Relaxed surfaces of Bi3K3Ca2Sr2F20 (I41/amd)

Miller indices refer to the conventional cell with roughly a = 5.8 Å, c = 56.1 Å. A slab's termination, or an adsorbate's site, needn't be the most stable one. Unless it was free, the lattice is the bulk crystal's, which may come from another functional.

A (001) slab (6 Bi, 4 Ca, 40 F, 6 K and 4 Sr atoms), relaxed in r2SCAN:
60
Lattice="5.7775 0 0 0 5.7775 0 0 0 43.6209" pbc="T T F"
F 5.703 3.76 8.293
F 3.672 0.021 8.475
K 3.013 2.971 8.969
Bi 5.672 5.67 9.25
F 4.601 1.44 10.638
F 1.475 1.564 10.614
F 1.366 4.502 10.589
F 4.574 4.49 10.662
Sr 2.923 0.124 11.958
Ca 0.143 2.909 11.974
F 4.35 1.66 13.337
F 1.583 4.266 13.313
F 4.341 4.273 13.321
F 1.572 1.645 13.364
K 0.074 0.067 14.772
Bi 2.986 2.979 14.768
F 1.671 1.584 16.211
F 4.283 1.591 16.201
F 1.67 4.358 16.202
F 4.28 4.351 16.204
Ca 2.972 0.085 17.566
Sr 0.091 2.967 17.568
F 1.469 1.381 18.932
F 4.482 1.381 18.924
F 1.47 4.557 18.926
F 4.483 4.556 18.925
Bi 0.086 0.078 20.357
K 2.976 2.969 20.366
F 1.353 1.523 21.787
F 4.597 1.522 21.785
F 1.352 4.412 21.783
F 4.597 4.411 21.786
K 2.976 0.078 23.204
Bi 0.086 2.965 23.214
F 1.469 1.665 24.645
F 4.484 1.664 24.646
F 1.469 4.267 24.638
F 4.481 4.266 24.646
Sr 0.091 0.072 26.003
Ca 2.971 2.968 26.005
F 1.67 1.46 27.369
F 4.279 1.453 27.366
F 1.67 4.463 27.359
F 4.283 4.471 27.37
Bi 2.986 0.08 28.803
K 0.074 2.946 28.798
F 4.34 1.373 30.249
F 1.572 4.522 30.206
F 4.349 4.537 30.235
F 1.582 1.365 30.257
Ca 0.142 0.007 31.597
Sr 2.922 3 31.612
F 4.573 1.587 32.908
F 4.601 4.314 32.933
F 1.366 1.599 32.981
F 1.474 4.438 32.957
Bi 5.672 2.766 34.32
K 3.011 0.067 34.601
F 3.671 2.893 35.096
F 5.703 0.855 35.276

A (001) slab (6 Bi, 4 Ca, 40 F, 6 K and 4 Sr atoms), relaxed in r2SCAN with the first 38 atoms held:
60
Lattice="5.7775 0 0 0 5.7775 0 0 0 42.2025" pbc="T T F"
Sr 2.889 0 11.997
Ca 0 2.889 11.999
F 1.505 1.583 13.359
F 4.273 1.583 13.359
F 1.505 4.194 13.359
F 4.273 4.194 13.359
K 0 0 14.795
Bi 2.889 2.889 14.795
F 1.583 1.505 16.231
F 4.194 1.505 16.231
F 1.583 4.273 16.231
F 4.194 4.273 16.231
Ca 2.889 0 17.591
Sr 0 2.889 17.594
F 1.382 1.301 18.952
F 4.395 1.301 18.952
F 1.382 4.476 18.952
F 4.395 4.476 18.952
Bi 0 0 20.382
K 2.889 2.889 20.392
F 1.266 1.444 21.81
F 4.512 1.444 21.81
F 1.266 4.333 21.81
F 4.512 4.333 21.81
K 2.889 0 23.229
Bi 0 2.889 23.239
F 1.382 1.587 24.669
F 4.395 1.587 24.669
F 1.382 4.19 24.669
F 4.395 4.19 24.669
Sr 0 0 26.027
Ca 2.889 2.889 26.029
F 1.583 1.384 27.39
F 4.194 1.384 27.39
F 1.583 4.393 27.39
F 4.194 4.393 27.39
Bi 2.889 0 28.826
K 0 2.889 28.826
F 1.246 1.24 8.189
F 4.531 1.24 8.189
F 1.246 4.537 8.189
F 4.531 4.537 8.189
K 2.889 2.889 8.986
Bi 0 0 9.178
F 1.222 1.281 10.691
F 4.555 1.281 10.691
F 1.222 4.496 10.691
F 4.555 4.496 10.691
F 1.504 1.307 30.276
F 4.273 1.307 30.276
F 1.504 4.471 30.276
F 4.273 4.471 30.276
Ca 0 0 31.614
Sr 2.889 2.889 31.625
F 1.288 1.512 32.992
F 4.489 1.512 32.992
F 1.288 4.265 32.992
F 4.489 4.265 32.992
K 2.889 0 34.389
Bi 0 2.889 34.521

A (118) slab (18 Bi, 12 Ca, 120 F, 18 K and 12 Sr atoms), relaxed in r2SCAN with the first 73 atoms held:
180
Lattice="8.1706 0 0 4.0853 32.4722 0 0 0 27.3735" pbc="T T F"
F 8.228 11.478 11.629
Sr 6.128 19.472 11.724
Ca 10.213 19.47 11.723
F 3.94 27.67 11.705
F 8.316 27.613 11.804
F 4.028 11.332 11.88
F 6.002 7.971 11.972
F 10.34 24.207 11.972
Bi 4.085 16.025 12.081
K 8.171 16.025 12.081
F 2.169 7.844 12.19
F 6.002 24.08 12.19
F 4.028 20.718 12.282
F 8.316 4.438 12.358
Ca 2.043 12.581 12.439
Sr 6.128 12.579 12.438
F 3.94 4.38 12.457
F 8.228 20.572 12.533
F 6.072 1.101 12.682
Bi 4.085 9.142 12.8
K 8.171 9.133 12.795
F 2.183 17.294 12.755
F 2.098 0.959 12.925
F 5.987 17.238 12.852
F 4.03 13.828 13.002
Bi 2.043 5.645 13.127
K 6.128 5.654 13.132
F 4.226 30.021 13.075
F 8.226 13.686 13.245
F 8.03 29.965 13.172
F 10.156 26.686 13.394
Ca 4.085 2.206 13.488
Sr 8.171 2.208 13.489
F 2.188 10.406 13.47
F 5.983 10.348 13.569
F 6.185 26.541 13.645
F 3.959 6.943 13.737
F 4.212 23.179 13.737
Bi 6.128 31.234 13.846
K 10.213 31.234 13.846
F 2.1 3.454 14.048
F 8.297 6.816 13.955
F 8.044 23.052 13.955
F 10.068 19.646 14.123
F 6.273 19.589 14.222
Sr 4.085 27.787 14.203
Ca 8.171 27.789 14.204
F 6.07 3.308 14.298
F 4.141 16.309 14.447
F 3.944 0.03 14.521
K 10.213 24.341 14.56
Bi 6.128 24.35 14.565
F 4.226 32.446 14.617
F 8.115 16.167 14.69
F 1.902 12.757 14.841
F 6.184 29.036 14.767
F 6.269 12.701 14.937
K 4.085 20.862 14.897
Bi 8.171 20.853 14.892
F 10.158 28.894 15.01
F 4.143 9.422 15.159
F 8.026 25.614 15.235
Ca 6.128 17.414 15.253
Sr 10.213 17.416 15.254
F 4.23 25.557 15.334
F 8.113 9.277 15.41
F 1.916 5.915 15.502
F 6.254 22.151 15.502
K 4.085 13.969 15.611
Bi 8.171 13.969 15.611
F 6.254 5.788 15.72
F 10.087 22.024 15.72
F 8.113 18.662 15.813
F 9.986 16.663 7.816
F 6.394 16.537 7.956
F 4.229 13.603 8.151
F 1.631 10.139 8.33
F 8.094 13.368 8.362
F 6.324 9.73 8.515
K 4.1 18.013 8.451
Bi 8.197 17.845 8.717
F 4.397 6.447 8.845
Sr 2.123 14.508 8.903
F 7.93 6.317 9.006
K 4.068 11.101 8.993
Ca 6.08 14.527 9.006
F 1.882 3.308 9.239
Bi 8.148 11.129 9.342
F 6.348 19.024 9.288
F 6.184 3.021 9.368
K 2.024 7.688 9.366
F 10.035 19.007 9.406
F 8.223 15.873 9.614
F 8.446 32.033 9.576
Bi 6.129 7.611 9.695
F 11.993 31.91 9.687
F 4.123 15.768 9.761
F 5.972 28.9 9.928
Sr 4.035 4.207 9.97
Ca 8.158 4.222 10.044
F 1.895 12.294 10.044
F 6.165 12.385 9.994
K 2.013 0.798 10.089
F 8.53 25.388 10.105
F 10.253 28.608 10.052
F 8.087 9.023 10.273
F 3.866 25.071 10.253
Bi 6.133 0.734 10.412
F 4.212 8.836 10.39
F 6.117 5.503 10.637
F 5.843 21.738 10.656
Sr 8.105 29.811 10.67
F 2.014 5.461 10.81
F 10.419 21.653 10.775
K 6.128 26.383 10.781
Ca 4.093 29.821 10.751
F 8.196 18.247 10.92
F 8.03 2.027 11.033
F 4.21 1.988 11.103
K 8.165 22.935 11.14
Bi 10.218 26.382 11.073
F 4.044 18.208 11.166
F 6.007 14.803 11.322
F 10.204 31.124 11.347
F 2.178 14.703 11.376
Bi 4.064 22.866 11.441
F 6.084 31.044 11.505
F 8.118 2.346 15.945
F 4.254 2.411 15.878
Ca 6.105 10.544 15.914
Sr 2.104 10.56 15.992
F 4.133 18.539 16.013
F 6.095 31.437 16.191
Bi 8.155 7.148 16.258
F 10.059 15.195 16.325
F 6.234 15.29 16.309
F 10.214 31.362 16.34
F 8.135 11.772 16.532
Bi 6.166 3.61 16.605
K 4.093 7.071 16.555
F 8.297 28.031 16.587
F 4.234 11.498 16.732
F 3.954 27.988 16.652
Ca 0.041 0.182 16.931
K 2.069 3.624 16.914
F 6.094 24.568 16.883
Sr 4.037 0.192 17.014
F 6.347 8.405 16.981
F 10.222 24.51 17.042
F 1.762 8.318 17.077
F 8.301 21.166 17.301
Bi 10.225 29.272 17.276
F 7.985 4.977 17.429
F 3.988 21.215 17.409
F 6.208 1.408 17.604
F 4.491 4.6 17.583
F 6.03 17.738 17.588
Ca 4.085 25.799 17.648
K 6.106 29.215 17.608
F 10.303 17.584 17.75
Sr 8.12 25.813 17.722
F 1.914 1.11 17.768
F 8.162 14.285 17.955
Bi 10.239 22.436 17.993
F 12.005 30.577 17.999
F 8.456 30.456 18.116
K 6.139 22.389 18.335
F 10.274 27.007 18.311
Bi 4.115 18.983 18.358
F 3.854 14.688 18.488
F 5.973 26.72 18.457
Ca 9.998 15.546 18.571
Sr 6.066 15.621 18.724
K 8.171 18.952 18.72
F 3.819 23.749 18.732
F 8.468 23.627 18.841
F 10.485 20.259 19.206
F 5.765 19.967 19.328
F 8.203 16.431 19.565
F 4.331 17.201 19.665

A (116) slab (18 Bi, 12 Ca, 120 F, 18 K and 12 Sr atoms), relaxed in r2SCAN:
180
Lattice="8.1706 0 0 0 30.6205 0 0 0 28.0427" pbc="T T F"
F 5.852 20.897 7.938
F 2.262 20.797 8.095
F 5.898 1.866 8.408
F 2.036 2.624 8.432
K 8.137 22.299 8.38
F 0.105 17.97 8.607
Bi 4.064 22.157 8.703
F 3.969 17.753 8.838
Sr 4.178 3.514 9.143
F 5.683 14.596 9.093
F 2.216 23.435 9.061
F 4.463 29.758 9.086
F 5.903 23.417 9.218
F 7.858 29.561 9.209
Ca 0.252 3.617 9.323
F 6.396 4.508 9.284
F 2.242 14.251 9.325
Sr 6.171 18.922 9.294
Ca 1.951 18.957 9.396
K 2.051 0.211 9.562
F 2.089 5 9.721
K 8.119 15.579 9.664
Bi 6.11 0.238 9.936
F 4.084 20.327 9.868
F 0.298 10.952 9.964
Bi 4.029 15.659 10.044
F 8.163 20.273 10.005
F 1.747 26.274 10.134
F 3.897 10.86 10.171
F 6.316 26.175 10.224
K 6.119 12.263 10.339
F 8.109 1.691 10.384
K 4.045 27.493 10.448
F 4.165 1.58 10.565
F 2.029 16.958 10.584
F 5.994 8.004 10.69
Bi 2.051 12.219 10.694
F 5.965 16.874 10.662
Bi 8.098 27.471 10.744
F 4.051 22.796 10.829
F 2.158 7.669 10.89
F 4.003 13.634 11.144
F 8.078 22.84 11.068
F 0.132 13.459 11.247
F 6.204 28.828 11.154
Sr 8.138 8.924 11.317
F 1.873 28.878 11.317
Ca 4.126 8.972 11.449
Sr 1.996 24.167 11.386
Ca 6.102 24.169 11.414
F 0.237 4.231 11.491
F 4.038 4.185 11.474
F 6.219 19.4 11.737
F 1.865 19.493 11.678
K 6.191 5.593 11.821
F 2.048 10.229 11.868
F 8.089 25.48 11.894
Bi 2.139 5.604 11.991
F 4.109 25.308 12.05
F 6.153 10.258 12.123
F 6.092 0.939 12.25
F 4.085 16.212 12.287
Bi 8.113 20.808 12.283
F 2.132 0.76 12.438
K 4.041 20.737 12.389
F 8.05 16.057 12.496
F 0.197 6.84 12.617
F 4.018 6.873 12.581
Sr 0.051 2.109 12.84
Ca 4.128 2.142 12.833
F 6.22 22.114 12.761
F 1.978 12.746 12.853
F 1.831 22.104 12.874
F 0.056 27.996 12.882
Sr 1.953 17.403 12.997
Ca 6.102 17.423 13.005
F 3.911 28.026 13.116
F 2.186 3.429 13.163
F 6.251 12.758 13.182
F 6.128 3.375 13.437
F 8.046 18.668 13.483
Bi 2.107 29.402 13.615
K 6.122 29.363 13.624
F 4.263 9.379 13.732
K 4.075 14.029 13.663
Bi 8.088 14.05 13.65
F 4.092 18.526 13.713
F 8.016 9.308 13.798
F 5.964 24.637 13.806
F 2.204 24.62 13.894
F 3.924 0.055 14.148
F 0.164 0.037 14.237
F 6.282 15.366 14.245
F 2.036 6.148 14.33
F 1.865 15.295 14.311
K 2.053 10.645 14.38
Bi 6.21 10.624 14.393
K 0.006 25.931 14.418
Bi 4.021 25.893 14.427
F 6.252 6.006 14.56
F 0 21.299 14.606
F 8.048 11.916 14.86
F 3.942 21.245 14.88
F 2.217 27.268 14.927
Ca 0.026 7.251 15.037
Sr 4.175 7.271 15.046
F 4.297 2.57 15.169
F 4.15 11.929 15.189
Ca 2 22.532 15.21
Sr 6.076 22.565 15.203
F 6.072 27.299 15.161
F 8.079 2.56 15.282
F 5.931 17.834 15.426
F 6.248 8.617 15.547
F 2.11 17.801 15.462
F 3.996 23.914 15.604
K 2.087 3.937 15.654
Bi 6.186 3.866 15.759
F 2.043 8.462 15.756
F 0.036 23.735 15.793
F 8.146 14.416 15.92
F 2.019 29.987 15.993
Bi 3.989 19.07 16.052
F 6.209 29.815 16.149
F 4.08 14.445 16.174
K 8.108 19.081 16.222
F 8.08 5.274 16.306
F 4.263 5.181 16.364
Ca 0.026 0.506 16.629
Ca 2.002 15.702 16.593
F 5.891 20.443 16.552
F 2.09 20.489 16.569
Sr 4.132 0.507 16.657
Sr 6.161 15.75 16.725
F 4.255 26.417 16.725
F 5.996 11.215 16.795
F 2.125 11.04 16.899
F 8.094 26.467 16.889
F 6.22 1.834 16.975
F 2.076 1.878 17.214
F 3.97 17.005 17.152
Bi 4.076 12.456 17.348
Bi 6.2 27.824 17.299
F 0.163 7.8 17.381
F 0.134 16.67 17.353
F 4.099 7.716 17.459
F 1.962 23.094 17.478
K 2.083 27.802 17.595
K 0.009 12.411 17.704
F 6.189 22.983 17.659
F 7.983 29.12 17.818
F 2.231 13.814 17.872
F 4.381 29.02 17.908
F 6.135 4.401 18.038
Bi 2.099 9.015 17.998
F 5.83 13.722 18.079
Bi 0.018 24.436 18.107
F 2.044 4.347 18.175
F 4.039 19.674 18.322
K 6.179 9.095 18.378
K 4.077 24.463 18.481
Ca 4.177 5.717 18.647
Sr 8.127 5.752 18.749
F 3.886 10.423 18.718
Ca 5.876 21.057 18.719
F 0.225 1.258 18.825
F 7.902 20.166 18.759
F 6.44 25.733 18.834
Sr 1.95 21.16 18.899
F 3.912 1.239 18.982
F 0.445 10.078 18.95
F 1.665 25.536 18.957
F 2.159 6.922 19.204
Bi 2.064 2.517 19.339
F 6.023 6.704 19.435
F 4.092 22.05 19.61
F 0.23 22.808 19.635
K 6.162 2.375 19.663
F 3.866 3.877 19.948
F 0.276 3.777 20.105

A (114) slab (18 Bi, 12 Ca, 120 F, 18 K and 12 Sr atoms), relaxed in r2SCAN with the first 79 atoms held:
180
Lattice="8.1706 0 0 4.0853 29.2262 0 0 0 29.0833" pbc="T T F"
F 8.297 2.773 12.036
F 8.044 17.387 12.036
Bi 4.085 24.658 12.157
K 8.171 24.658 12.157
F 3.959 2.703 12.279
F 4.212 17.316 12.279
F 1.987 11.463 12.423
F 10.354 26.052 12.505
Bi 2.043 4.11 12.557
K 6.128 4.1 12.554
F 5.987 26.021 12.612
F 6.184 11.384 12.694
F 8.228 20.136 12.817
F 3.94 5.499 12.901
Sr 4.085 12.732 12.94
Ca 8.171 12.729 12.939
F 8.316 5.467 13.012
F 4.028 20.055 13.096
F 6.185 14.076 13.18
Sr 6.128 21.4 13.336
Ca 10.213 21.402 13.337
F 10.068 28.665 13.264
F 6.273 28.633 13.374
F 1.985 13.995 13.459
F 4.03 22.748 13.582
Bi 4.085 0.795 13.719
K 8.171 0.805 13.722
F 4.226 8.111 13.664
F 8.03 8.08 13.77
F 8.226 22.669 13.852
F 2.169 2.202 13.997
F 6.002 16.816 13.997
K 2.043 9.474 14.118
Bi 6.128 9.474 14.118
F 6.002 2.132 14.24
F 10.34 16.745 14.24
F 4.141 25.505 14.385
F 8.03 10.868 14.466
K 8.171 18.142 14.515
Bi 4.085 18.152 14.518
F 4.226 10.837 14.573
F 8.115 25.426 14.655
F 1.985 4.952 14.778
F 10.358 19.541 14.862
Ca 6.128 26.772 14.9
Sr 10.213 26.774 14.901
F 5.983 19.509 14.973
F 6.185 4.871 15.057
F 8.113 28.118 15.141
F 8.316 13.481 15.225
Sr 4.085 6.216 15.297
Ca 8.171 6.218 15.298
F 3.94 13.449 15.336
F 4.143 28.037 15.42
F 6.184 7.563 15.543
F 10.072 22.153 15.625
K 6.128 14.847 15.683
Bi 10.213 14.837 15.68
F 6.269 22.122 15.732
F 1.987 7.485 15.813
F 4.212 1.631 15.958
F 3.959 16.244 15.958
K 4.085 23.516 16.08
Bi 8.171 23.516 16.08
F 8.044 1.561 16.201
F 8.297 16.174 16.201
F 6.072 10.321 16.346
F 6.269 24.91 16.428
K 2.043 2.958 16.476
Bi 6.128 2.968 16.479
F 10.072 24.879 16.534
F 2.098 10.242 16.616
F 4.143 18.994 16.74
F 8.026 4.357 16.824
F 4.23 4.324 16.934
Ca 4.085 11.587 16.861
Sr 8.171 11.59 16.862
F 8.113 18.913 17.018
F 2.1 12.934 17.103
F 9.987 24.239 7.855
F 4.409 3.9 8.029
F 6.389 24.158 8.019
K 4.099 25.684 8.129
F 7.952 3.515 8.236
Bi 8.196 25.595 8.431
K 2.07 5.127 8.493
F 6.349 26.906 8.674
Bi 6.066 5.146 8.764
F 10.034 26.915 8.8
F 4.228 21.366 8.911
F 8.045 6.284 9.129
F 4.269 6.406 9.154
F 8.086 21.179 9.167
F 1.696 0.635 9.333
Sr 10.293 22.412 9.443
F 6.353 0.581 9.526
Ca 6.077 22.458 9.532
K 4.06 1.842 9.589
F 8.401 9.257 9.822
F 8.219 23.905 9.787
Bi 8.165 1.904 9.899
F 9.792 18.059 9.916
F 3.821 9.178 9.953
F 4.124 23.847 9.964
F 6.125 3.477 10.111
K 6.109 10.617 10.123
F 6.343 17.78 10.144
F 1.933 3.281 10.312
Bi 2.013 10.572 10.373
K 4.059 19.147 10.356
F 8.193 26.51 10.458
F 3.871 11.844 10.668
Bi 8.132 19.252 10.663
F 4.039 26.548 10.7
F 6.058 6.021 10.848
F 8.332 11.855 10.769
Sr 6.112 27.897 10.926
Ca 10.243 27.905 10.923
F 6.162 20.639 11.006
F 2.116 6.036 11.13
F 10.077 20.572 11.084
F 8.136 0.012 11.298
Sr 8.162 7.343 11.32
Ca 4.09 7.358 11.325
F 4.367 14.685 11.358
F 8.22 29.139 11.438
F 7.964 14.642 11.5
K 10.217 15.941 11.54
F 2.027 8.831 11.705
F 6.004 23.295 11.714
Bi 6.145 15.943 11.847
F 10.354 23.222 11.793
F 6.069 8.607 11.853
F 5.998 27.543 17.129
Ca 6.101 20.285 17.197
F 6.075 12.859 17.334
Sr 10.284 20.323 17.27
F 10.258 27.482 17.278
F 8.127 21.589 17.493
F 8.325 6.979 17.616
Bi 4.081 28.915 17.588
F 3.986 6.987 17.661
F 4.238 21.391 17.767
F 10.083 15.711 17.945
K 8.112 29.002 17.895
F 6.273 1.1 17.973
F 6.224 15.772 18.045
Bi 2.081 8.346 18.08
F 1.654 0.875 18.265
K 6.154 8.336 18.258
Bi 8.135 17.113 18.343
F 8.18 24.333 18.295
F 3.997 9.789 18.433
F 8.345 9.704 18.472
K 4.07 17.148 18.643
Ca 10.059 25.72 18.619
F 6.09 3.767 18.667
F 3.884 24.737 18.67
Sr 6.078 25.746 18.725
F 6.368 18.521 18.786
F 9.922 18.45 18.876
F 2.194 4.008 19.036
Ca 4.12 5.155 19.019
Sr 8.192 5.094 19.119
F 4.17 12.472 19.062
F 8.091 12.374 19.24
F 4.204 27.377 19.264
F 8.209 26.774 19.364
F 2.118 6.57 19.529
Bi 6.102 13.863 19.501
F 6.029 6.148 19.743
K 2.042 13.93 19.858
F 7.878 15.275 20.059
F 4.456 15.051 20.225
F 2.066 9.265 20.262
Ca 8.377 10.618 20.553
F 6.352 9.715 20.676
Sr 4.138 10.726 20.691
F 5.925 12.427 21.205
F 2 11.71 21.328
